Relaxed structures: I4122 CdAs2(100) on F-43m AlAs(111)A

3 cells of CdAs2(100) on 8 of AlAs(111)A, with [010] along [10-1]; the film is strained by +0.2% and −1.6% in the plane and +0.8% along its normal. The learned potential PET-MAD placed the film on the substrate, for up to three pairs of terminations. DFT then relaxed up to 6 Å on each side of the interface, with the rest of the substrate held and the rest of the film rigid, and the same atoms of each slab alone.

The interface (56 Al, 128 As and 36 Cd atoms), relaxed in r2SCAN+rVV10:
220
Lattice="8.0146 0 0 0 13.8817 0 0 0 60.48" pbc="T T F"
Al 8.012 4.636 7.027
Al 4.004 11.577 7.027
As 4.006 2.316 7.792
As 8.013 9.257 7.792
As 0 2.434 8.024
As 1.904 5.732 8.026
As 6.104 5.73 8.027
As 4.007 9.375 8.024
As 2.097 12.671 8.027
As 5.911 12.672 8.026
Al 8.009 0.007 8.528
Al 4.002 6.948 8.528
Al 4.006 0.179 8.914
Al 2.153 3.388 8.91
Al 5.858 3.384 8.91
Al 8.013 7.12 8.914
Al 1.85 10.325 8.91
Al 6.16 10.328 8.91
As 0 0 11.106
As 4.008 6.941 11.106
As 4.008 0.005 11.338
As 2.009 3.467 11.336
As 6.006 3.466 11.336
As 0 6.946 11.338
As 1.999 10.407 11.336
As 6.016 10.408 11.336
Al 2.004 1.157 12.086
Al 6.011 1.157 12.086
Al 0 4.627 12.086
Al 4.007 4.627 12.086
Al 2.004 8.098 12.086
Al 6.011 8.098 12.086
Al 0 11.568 12.086
Al 4.007 11.568 12.086
As 2.004 1.157 14.54
As 6.011 1.157 14.54
As 0 4.627 14.54
As 4.007 4.627 14.54
As 2.004 8.098 14.54
As 6.011 8.098 14.54
As 0 11.568 14.54
As 4.007 11.568 14.54
Al 0 2.314 15.358
Al 4.007 2.314 15.358
Al 2.004 5.784 15.358
Al 6.011 5.784 15.358
Al 0 9.255 15.358
Al 4.007 9.255 15.358
Al 2.004 12.725 15.358
Al 6.011 12.725 15.358
As 0 2.314 17.811
As 4.007 2.314 17.811
As 2.004 5.784 17.811
As 6.011 5.784 17.811
As 0 9.255 17.811
As 4.007 9.255 17.811
As 2.004 12.725 17.811
As 6.011 12.725 17.811
Al 0 0 18.63
Al 4.007 0 18.63
Al 2.004 3.47 18.63
Al 6.011 3.47 18.63
Al 0 6.941 18.63
Al 4.007 6.941 18.63
Al 2.004 10.411 18.63
Al 6.011 10.411 18.63
As 0 0 21.084
As 4.007 0 21.084
As 2.004 3.47 21.084
As 6.011 3.47 21.084
As 0 6.941 21.084
As 4.007 6.941 21.084
As 2.004 10.411 21.084
As 6.011 10.411 21.084
Al 2.004 1.157 21.901
Al 6.011 1.157 21.901
Al 0 4.627 21.901
Al 4.007 4.627 21.901
Al 2.004 8.098 21.901
Al 6.011 8.098 21.901
Al 0 11.568 21.901
Al 4.007 11.568 21.901
As 6.032 1.125 24.34
As 1.972 8.031 24.339
As 5.995 8.103 24.332
As 4.022 11.602 24.338
As 1.964 1.149 24.365
As 0.003 4.614 24.383
As 3.982 4.651 24.385
As 0.078 11.552 24.362
Al 3.957 9.262 25.027
Al 4.005 2.293 25.068
Al 8.012 9.226 25.132
Al 6.016 5.799 25.172
Al 6.073 12.679 25.179
Al 7.99 2.307 25.277
Al 1.972 5.771 25.326
Al 2.053 12.747 25.276
As 3.873 9.274 27.43
As 4.001 2.329 27.494
As 5.977 5.876 27.616
As 7.985 9.216 27.621
As 6.392 12.727 27.573
As 7.953 2.053 27.711
Al 1.948 10.594 27.772
As 1.944 5.768 27.872
As 1.894 12.996 27.899
Al 4.3 13.831 28.017
Al 6.08 3.511 28.113
Al 5.919 10.423 28.153
Al 1.882 3.352 28.33
Al 7.932 6.924 28.56
Cd 4.003 6.982 28.969
Cd 3.491 12.039 30.098
As 5.456 8.961 30.179
As 5.377 0.13 30.406
As 5.501 3.708 30.507
Cd 2.637 2.643 30.792
As 7.305 7.854 31.276
As 7.034 12.471 31.389
As 4.157 5.441 31.517
As 4.018 10.065 31.776
As 7.239 2.883 31.87
As 3.973 0.815 32.207
As 5.792 6.656 32.869
As 5.732 11.252 33.07
Cd 7.737 0.143 33.48
Cd 7.718 9.437 33.519
As 5.661 1.984 33.598
Cd 7.668 4.861 33.598
Cd 3.695 3.816 33.731
Cd 3.764 8.246 33.805
Cd 3.786 12.786 34.012
As 1.609 2.008 34.213
As 1.618 6.631 34.2
As 1.593 11.235 34.203
As 3.11 0.825 35.723
As 0.095 3.176 35.72
As 3.11 5.452 35.723
As 0.095 7.804 35.72
As 3.11 10.079 35.723
As 0.095 12.431 35.72
As 1.6 4.314 37.255
As 1.6 8.942 37.255
As 1.6 13.569 37.255
Cd 7.607 1.431 37.718
Cd 3.614 2.574 37.718
Cd 7.607 6.058 37.718
Cd 3.614 7.201 37.718
Cd 7.607 10.685 37.718
Cd 3.614 11.829 37.718
As 5.61 4.316 38.233
As 5.61 8.943 38.233
As 5.61 13.57 38.233
As 4.102 0.863 39.751
As 7.117 3.139 39.754
As 4.102 5.49 39.751
As 7.117 7.766 39.754
As 4.102 10.117 39.751
As 7.117 12.393 39.754
As 5.608 2.001 41.286
As 5.608 6.628 41.286
As 5.608 11.255 41.286
Cd 7.622 0.261 41.749
Cd 3.6 3.744 41.749
Cd 7.622 4.888 41.749
Cd 3.6 8.372 41.749
Cd 7.622 9.515 41.749
Cd 3.6 12.999 41.749
As 1.603 2.002 42.264
As 1.603 6.629 42.264
As 1.603 11.256 42.264
As 3.11 0.825 43.785
As 0.095 3.176 43.782
As 3.11 5.452 43.785
As 0.095 7.804 43.782
As 3.11 10.079 43.785
As 0.095 12.431 43.782
As 1.6 4.314 45.316
As 1.6 8.942 45.316
As 1.6 13.569 45.316
Cd 7.607 1.431 45.78
Cd 3.614 2.574 45.78
Cd 7.607 6.058 45.78
Cd 3.614 7.201 45.78
Cd 7.607 10.685 45.78
Cd 3.614 11.829 45.78
As 5.61 4.316 46.295
As 5.61 8.943 46.295
As 5.61 13.57 46.295
As 4.102 0.863 47.813
As 7.117 3.139 47.816
As 4.102 5.49 47.813
As 7.117 7.766 47.816
As 4.102 10.117 47.813
As 7.117 12.393 47.816
As 5.603 2.012 49.331
As 5.603 6.639 49.331
As 5.603 11.267 49.331
Cd 7.712 0.345 49.666
Cd 7.712 4.972 49.666
Cd 7.712 9.6 49.666
Cd 3.65 3.805 49.931
Cd 3.65 8.432 49.931
Cd 3.65 13.059 49.931
As 1.69 1.963 50.375
As 1.69 6.59 50.375
As 1.69 11.217 50.375
As 0.131 3.25 51.773
As 0.131 7.878 51.773
As 0.131 12.505 51.773
As 3.197 0.85 51.955
As 3.197 5.477 51.955
As 3.197 10.105 51.955
As 1.801 4.082 53.386
As 1.801 8.709 53.386
As 1.801 13.337 53.386
Cd 0.033 1.313 53.47
Cd 0.033 5.941 53.47
Cd 0.033 10.568 53.47

The strained slab of I4122 CdAs2(100) alone (72 As and 36 Cd atoms), relaxed in r2SCAN+rVV10:
108
Lattice="8.0146 0 0 0 13.8817 0 0 0 38.4" pbc="T T F"
Cd 1.954 3.052 7.513
Cd 1.951 7.68 7.513
Cd 1.95 12.308 7.515
As 3.638 0.333 7.593
As 3.639 4.961 7.593
As 3.638 9.588 7.593
As 5.025 3.505 9.008
As 5.024 8.133 9.008
As 5.025 12.759 9.008
As 1.935 1.126 9.205
As 1.936 5.753 9.205
As 1.936 10.38 9.206
As 3.496 2.435 10.618
As 3.496 7.062 10.618
As 3.496 11.689 10.619
Cd 5.489 0.589 10.99
Cd 5.489 5.217 10.991
Cd 5.489 9.844 10.991
Cd 1.514 4.034 11.33
Cd 1.515 8.661 11.331
Cd 1.514 13.288 11.331
As 7.406 2.385 11.647
As 7.406 7.013 11.647
As 7.406 11.64 11.647
As 0.899 1.217 13.167
As 5.898 3.568 13.164
As 0.899 5.844 13.167
As 5.898 8.195 13.164
As 0.899 10.471 13.167
As 5.898 12.823 13.164
As 7.404 0.079 14.699
As 7.404 4.706 14.699
As 7.404 9.334 14.699
Cd 5.396 1.823 15.162
Cd 1.403 2.966 15.162
Cd 5.396 6.45 15.162
Cd 1.403 7.593 15.162
Cd 5.396 11.077 15.162
Cd 1.403 12.22 15.162
As 3.4 0.08 15.677
As 3.4 4.707 15.677
As 3.4 9.335 15.677
As 1.891 1.255 17.195
As 4.906 3.53 17.198
As 1.891 5.882 17.195
As 4.906 8.158 17.198
As 1.891 10.509 17.195
As 4.906 12.785 17.198
As 3.397 2.393 18.73
As 3.397 7.02 18.73
As 3.397 11.647 18.73
Cd 5.411 0.652 19.193
Cd 1.389 4.136 19.193
Cd 5.411 5.279 19.193
Cd 1.389 8.764 19.193
Cd 5.411 9.907 19.193
Cd 1.389 13.391 19.193
As 7.407 2.394 19.708
As 7.407 7.021 19.708
As 7.407 11.648 19.708
As 0.899 1.217 21.229
As 5.898 3.568 21.226
As 0.899 5.844 21.229
As 5.898 8.195 21.226
As 0.899 10.471 21.229
As 5.898 12.823 21.226
As 7.404 0.079 22.761
As 7.404 4.706 22.761
As 7.404 9.334 22.761
Cd 5.396 1.823 23.224
Cd 1.403 2.966 23.224
Cd 5.396 6.45 23.224
Cd 1.403 7.593 23.224
Cd 5.396 11.077 23.224
Cd 1.403 12.22 23.224
As 3.4 0.08 23.739
As 3.4 4.707 23.739
As 3.4 9.335 23.739
As 1.891 1.255 25.257
As 4.906 3.53 25.26
As 1.891 5.882 25.257
As 4.906 8.158 25.26
As 1.891 10.509 25.257
As 4.906 12.785 25.26
As 3.393 2.404 26.775
As 3.393 7.031 26.775
As 3.393 11.658 26.775
Cd 5.501 0.737 27.11
Cd 5.501 5.364 27.11
Cd 5.501 9.992 27.11
Cd 1.439 4.197 27.375
Cd 1.439 8.824 27.375
Cd 1.439 13.451 27.375
As 7.494 2.355 27.819
As 7.494 6.982 27.819
As 7.494 11.609 27.819
As 5.935 3.642 29.216
As 5.935 8.269 29.216
As 5.935 12.896 29.216
As 0.986 1.242 29.398
As 0.986 5.869 29.398
As 0.986 10.496 29.398
As 7.605 4.474 30.83
As 7.605 9.101 30.83
As 7.605 13.728 30.83
Cd 5.837 1.705 30.914
Cd 5.837 6.332 30.914
Cd 5.837 10.96 30.914

The interface (56 Al, 128 As and 36 Cd atoms), relaxed in r2SCAN+rVV10:
220
Lattice="8.0146 0 0 0 13.8817 0 0 0 60.48" pbc="T T F"
As 4.052 2.343 6.978
As 7.966 2.342 6.979
As 6.01 5.733 6.978
As 0.044 9.283 6.978
As 3.959 9.283 6.979
As 2.003 12.674 6.978
Al 6.008 3.475 8.027
Al 2.001 10.416 8.027
Al 0.438 0.255 8.056
Al 3.571 0.254 8.056
Al 2.001 2.975 8.053
Al 4.446 7.196 8.056
Al 7.578 7.195 8.056
Al 6.008 9.915 8.053
As 2.002 3.497 10.458
As 6.01 3.473 10.489
As 0.017 6.933 10.462
As 3.989 6.933 10.462
As 2.002 10.414 10.489
As 6.009 10.438 10.458
As 4.024 13.874 10.462
As 7.996 13.874 10.462
Al 2.002 1.162 11.283
Al 6.01 1.178 11.277
Al 4.021 4.622 11.278
Al 7.997 4.621 11.278
Al 2.002 8.119 11.277
Al 6.01 8.103 11.283
Al 0.013 11.563 11.278
Al 3.989 11.562 11.278
As 2.004 1.157 13.741
As 6.011 1.157 13.741
As 0 4.627 13.741
As 4.007 4.627 13.741
As 2.004 8.098 13.741
As 6.011 8.098 13.741
As 0 11.568 13.741
As 4.007 11.568 13.741
Al 0 2.314 14.559
Al 4.007 2.314 14.559
Al 2.004 5.784 14.559
Al 6.011 5.784 14.559
Al 0 9.255 14.559
Al 4.007 9.255 14.559
Al 2.004 12.725 14.559
Al 6.011 12.725 14.559
As 0 2.314 17.012
As 4.007 2.314 17.012
As 2.004 5.784 17.012
As 6.011 5.784 17.012
As 0 9.255 17.012
As 4.007 9.255 17.012
As 2.004 12.725 17.012
As 6.011 12.725 17.012
Al 0 0 17.831
Al 4.007 0 17.831
Al 2.004 3.47 17.831
Al 6.011 3.47 17.831
Al 0 6.941 17.831
Al 4.007 6.941 17.831
Al 2.004 10.411 17.831
Al 6.011 10.411 17.831
As 0 0 20.285
As 4.007 0 20.285
As 2.004 3.47 20.285
As 6.011 3.47 20.285
As 0 6.941 20.285
As 4.007 6.941 20.285
As 2.004 10.411 20.285
As 6.011 10.411 20.285
Al 2.004 1.157 21.102
Al 6.011 1.157 21.102
Al 0 4.627 21.102
Al 4.007 4.627 21.102
Al 2.004 8.098 21.102
Al 6.011 8.098 21.102
Al 0 11.568 21.102
Al 4.007 11.568 21.102
As 2.004 1.157 23.556
As 6.011 1.157 23.556
As 0 4.627 23.556
As 4.007 4.627 23.556
As 2.004 8.098 23.556
As 6.011 8.098 23.556
As 0 11.568 23.556
As 4.007 11.568 23.556
Al 0.004 2.313 24.304
Al 6.016 5.774 24.306
Al 4.007 9.256 24.341
Al 3.989 2.317 24.437
Al 2.018 5.779 24.405
Al 0.013 9.268 24.378
Al 5.996 12.729 24.367
Al 1.998 12.721 24.463
As 0.158 2.333 26.7
As 6.083 5.751 26.733
As 4.061 9.233 26.807
As 5.927 12.831 26.841
As 2.088 5.852 26.859
As 0.113 9.283 26.869
As 3.904 2.365 26.97
As 1.954 12.742 26.977
Al 6.074 10.48 27.138
Al 6.076 3.382 27.172
Al 0.021 6.927 27.646
Al 7.905 0.114 27.746
Al 4.154 6.928 27.671
Al 2.153 10.408 27.816
Al 3.937 0.075 27.876
Al 1.969 3.669 28.006
As 6.992 0.572 29.926
As 5.113 6.688 29.933
Cd 0.641 2.629 30.049
Cd 0.488 6.933 30.138
As 2.25 9.201 30.068
As 3.566 4.769 30.273
As 3.251 13.651 30.268
Cd 0.691 12.713 30.664
As 4.343 8.564 31.254
As 4.955 12.527 31.523
As 5.185 3.561 31.664
As 2.155 1.342 31.861
As 1.939 5.662 31.871
As 1.39 10.522 31.893
As 3.428 7.167 33.067
As 3.306 11.578 33.098
As 3.762 2.404 33.289
Cd 5.619 0.444 33.426
Cd 5.53 5.32 33.57
Cd 1.484 13.439 33.795
Cd 1.574 3.958 33.909
Cd 1.44 8.707 33.889
Cd 5.2 10.046 34.025
As 7.42 2.381 34.248
As 7.413 7.04 34.252
As 7.406 11.66 34.26
As 0.905 1.228 35.773
As 5.904 3.58 35.77
As 0.905 5.856 35.773
As 5.904 8.207 35.77
As 0.905 10.483 35.773
As 5.904 12.834 35.77
As 7.41 0.09 37.305
As 7.41 4.718 37.305
As 7.41 9.345 37.305
Cd 5.402 1.834 37.769
Cd 1.409 2.977 37.768
Cd 5.402 6.461 37.769
Cd 1.409 7.605 37.768
Cd 5.402 11.089 37.769
Cd 1.409 12.232 37.768
As 3.405 0.092 38.284
As 3.405 4.719 38.284
As 3.405 9.346 38.284
As 1.897 1.266 39.801
As 4.912 3.542 39.804
As 1.897 5.893 39.801
As 4.912 8.169 39.804
As 1.897 10.521 39.801
As 4.912 12.796 39.804
As 3.402 2.404 41.336
As 3.402 7.031 41.336
As 3.402 11.659 41.336
Cd 5.416 0.664 41.799
Cd 1.395 4.148 41.8
Cd 5.416 5.291 41.799
Cd 1.395 8.775 41.8
Cd 5.416 9.918 41.799
Cd 1.395 13.402 41.8
As 7.412 2.405 42.315
As 7.412 7.032 42.315
As 7.412 11.66 42.315
As 0.905 1.228 43.835
As 5.904 3.58 43.832
As 0.905 5.856 43.835
As 5.904 8.207 43.832
As 0.905 10.483 43.835
As 5.904 12.834 43.832
As 7.41 0.09 45.367
As 7.41 4.718 45.367
As 7.41 9.345 45.367
Cd 5.402 1.834 45.831
Cd 1.409 2.977 45.83
Cd 5.402 6.461 45.831
Cd 1.409 7.605 45.83
Cd 5.402 11.089 45.831
Cd 1.409 12.232 45.83
As 3.405 0.092 46.346
As 3.405 4.719 46.346
As 3.405 9.346 46.346
As 1.897 1.266 47.863
As 4.912 3.542 47.866
As 1.897 5.893 47.863
As 4.912 8.169 47.866
As 1.897 10.521 47.863
As 4.912 12.796 47.866
As 3.398 2.415 49.381
As 3.398 7.042 49.381
As 3.398 11.67 49.381
Cd 5.507 0.749 49.717
Cd 5.507 5.376 49.717
Cd 5.507 10.003 49.717
Cd 1.445 4.208 49.981
Cd 1.445 8.835 49.981
Cd 1.445 13.463 49.981
As 7.499 2.366 50.425
As 7.499 6.993 50.425
As 7.499 11.621 50.425
As 5.941 3.654 51.823
As 5.941 8.281 51.823
As 5.941 12.908 51.823
As 0.992 1.254 52.005
As 0.992 5.881 52.005
As 0.992 10.508 52.005
As 7.61 4.485 53.436
As 7.61 9.113 53.436
As 7.61 13.74 53.436
Cd 5.843 1.716 53.52
Cd 5.843 6.344 53.52
Cd 5.843 10.971 53.52
